Relaxed point defects in Zr6Ga2C (P21/c)

Each is one defect in a periodic cell, named by the atoms that it adds and removes. Nearby atoms may have rearranged, and its site needn't be the most stable one. Unless it was free, the lattice is the bulk crystal's, which may come from another functional.

Fe in place of one Ga atom (C8FeGa15Zr48), relaxed in PBEsol:
72
Lattice="-11.3978 0 -0.0045 -5.5027 7.0119 8.6222 22.4032 0 -17.2399" pbc="T T T"
Zr 10.39 0.184 -15.065
Zr 16.099 0.162 -15.053
Zr 7.421 1.425 -13.415
Zr 13.115 1.381 -13.337
C 13.93 3.483 -12.951
C 8.261 3.489 -12.932
Zr 15.868 2.319 -12.585
Zr 10.134 2.181 -12.428
Fe 8.654 0.794 -10.814
Ga 14.45 0.774 -10.825
Zr 7.657 3.125 -10.746
Zr 13.345 3.307 -10.741
Ga 16.448 4.242 -10.729
Ga 10.749 4.278 -10.734
Zr 10.341 2.048 -9.087
Zr 4.652 2.1 -8.994
Zr 9.271 5.825 -9.007
Zr 14.963 5.821 -9.015
C -0.161 0.009 -8.601
C 5.494 0.005 -8.591
C 11.206 6.992 -8.639
Zr 1.751 1.179 -8.225
Zr 7.429 1.18 -8.204
Zr 6.33 4.91 -8.233
Zr 12.029 4.903 -8.222
Ga 0.274 2.734 -6.514
Ga 5.975 2.751 -6.505
Zr 3.37 3.721 -6.487
Zr 9.062 3.691 -6.512
Zr -0.803 0.192 -6.418
Zr 4.888 0.183 -6.383
Ga 2.266 6.237 -6.448
Ga 7.971 6.224 -6.429
Zr -3.758 1.429 -4.727
Zr 1.951 1.45 -4.716
Zr 0.837 4.691 -4.691
Zr 6.523 4.689 -4.673
C -2.936 3.518 -4.313
C 2.766 3.572 -4.284
Zr -1.001 2.352 -3.924
Zr 4.695 2.357 -3.923
Zr 9.295 5.606 -3.91
Zr 3.594 5.739 -3.838
Ga -2.475 0.77 -2.224
Ga 3.21 0.768 -2.218
Zr 6.338 6.804 -2.177
Zr 0.678 6.915 -2.176
Zr -3.551 3.337 -2.106
Zr 2.182 3.352 -2.091
Ga -0.434 4.316 -2.098
Ga 5.215 4.273 -2.065
Zr 3.744 6.036 -0.528
Zr -6.536 2.063 -0.419
Zr -0.832 2.092 -0.421
Zr -1.926 5.846 -0.371
Zr -9.473 1.155 0.354
Zr -3.771 1.18 0.352
Zr -4.883 4.933 0.435
Zr 0.816 4.929 0.449
Ga -10.922 2.71 2.097
Ga -5.266 2.729 2.08
Zr -7.875 3.698 2.08
Zr -2.112 3.699 2.128
Ga -8.911 6.24 2.22
Ga -3.23 6.24 2.233
Zr -4.687 4.65 3.933
Zr -10.405 4.652 3.914
Zr -7.622 5.569 4.72
Zr -1.932 5.573 4.743
Zr -10.597 6.818 6.391
Zr -4.919 6.827 6.388
C -5.514 7.002 8.601
